Relaxed structures from a DFT study of these cases:
- aniline adsorbed on methylated amorphous SiO2 (a model of SiOCH), with 2.8 Si-CH3 and 1.4 OH per nm²
- the reaction OH* + aniline → NHPh* + H2O on methylated amorphous SiO2 (a model of SiOCH), with 2.8 Si-CH3 and 1.4 OH per nm²
- the reaction aniline → NHPh* + H* (by N-H scission, opening one of the surface's Si-O bonds) on methylated amorphous SiO2 (a model of SiOCH), with 2.8 Si-CH3 and 1.4 OH per nm²

They can include metastable forms and reference structures, such as a clean host or a free molecule. Learned potentials proposed many of the starting structures, and made any amorphous part.

A slab (C10H25NO55Si29), relaxed in r2SCAN+rVV10 with the first 34 atoms held:
120
Lattice="12.0481 0 0 -0.1842 12.0409 0 0 0 32.5" pbc="T T F"
H 6.495 8.504 6
H 1.397 2.37 6.221
H 5.891 4.253 6.189
H 11.44 11.547 6.236
O 0.269 11.59 6.618
O 0.771 2.226 6.933
O 8.161 3.645 7.092
H 10.634 4.226 7.212
Si 6.606 3.958 7.436
Si 6.571 8.685 7.449
Si 0.771 0.764 7.654
O 7.192 10.182 7.744
H 2.94 4.14 7.884
Si 9.444 3.98 8.027
O 5.941 2.668 8.148
O 7.549 7.546 8.092
O 5.076 8.57 8.086
O 2.237 0.405 8.21
O 6.488 5.182 8.481
O 9.145 0.083 8.704
O 11.695 0.874 8.784
O 9.067 5.368 8.81
O 3.884 10.753 8.875
O 9.703 2.679 8.951
Si 7.654 6.183 8.968
Si 7.948 10.878 9
Si 3.326 0.06 9.346
Si 10.2 1.178 9.301
Si 4.285 9.267 9.312
O 8.806 9.659 9.647
O 2.968 8.441 9.835
O 6.863 11.426 10.101
O 5.329 9.28 10.562
O 2.308 11.819 10.685
Si 3.013 4.305 9.328
O 3.014 5.899 9.466
O 4.474 1.164 9.661
Si 5.363 2.516 9.668
O 4.377 3.745 9.99
O 1.792 3.616 10.145
O 7.31 6.468 10.516
Si 2.849 7.024 10.584
O 6.534 2.633 10.806
O 10.325 1.089 10.905
Si 9.209 9.488 11.213
O 1.41 6.783 11.299
O 10.684 10.043 11.481
O 11.733 3.255 11.554
O 4.138 7.031 11.582
Si 1.306 3.318 11.662
O 9.024 7.974 11.72
Si 7.095 11.468 11.713
Si 10.465 2.335 11.928
O 9.039 3.159 11.867
Si 4.968 8.402 11.919
Si 7.576 2.416 12.03
Si 7.678 7.098 11.95
Si 2.018 0.297 12.136
O 7.931 0.852 12.058
O 8.183 10.358 12.097
O 1.99 1.934 12.192
O 0.322 11.849 12.34
O 6.412 7.97 12.516
O 1.692 4.569 12.653
O 5.866 11.263 12.74
Si 1.16 6.118 12.766
Si 11.437 10.623 12.789
O 3.973 9.243 12.869
O 8.003 5.967 13.032
O 0.27 9.367 13.293
O 2.755 11.61 13.251
O 10.742 1.827 13.425
O 11.703 6.107 13.381
O 7.064 2.761 13.532
H 9.213 3.894 13.746
O 1.925 7.177 13.748
O 10.405 11.266 13.881
Si 3.355 10.277 13.962
Si 1.13 8.488 14.352
Si 5.964 11.243 14.404
Si 10.291 0.718 14.511
O 9.156 4.28 14.629
Si 8.497 5.777 14.574
H 0.747 2.534 14.681
H 7.064 9.122 14.735
H 8.285 10.386 14.706
O 8.732 0.981 14.832
O 6.192 0.731 14.916
Si 7.351 1.862 14.899
H 3.198 2.615 14.939
O 2.264 9.5 14.885
O 4.545 10.685 14.95
Si 11.296 6.486 14.954
O 9.704 6.814 14.955
C 7.284 10.143 15.052
C 1.243 1.873 15.381
H 6.227 5.46 15.43
O 0.054 7.863 15.386
C 2.619 1.929 15.548
C 7.092 6.056 15.723
H 6.8 7.107 15.687
H 11.316 4.213 15.911
N 11.123 0.946 15.981
C 0.477 0.983 16.137
H 0.838 5.015 16.085
C 11.804 5.163 16.125
H 7.265 10.172 16.144
C 3.251 1.115 16.481
C 7.21 2.768 16.488
H 6.297 3.363 16.532
H 4.326 1.147 16.593
H 8.064 3.408 16.688
H 10.653 0.57 16.792
H 7.347 5.819 16.756
C 1.116 0.158 17.065
H 11.555 5.458 17.148
C 2.49 0.232 17.237
H 7.144 2.013 17.276
H 0.346 11.49 17.64
H 2.789 11.616 17.951
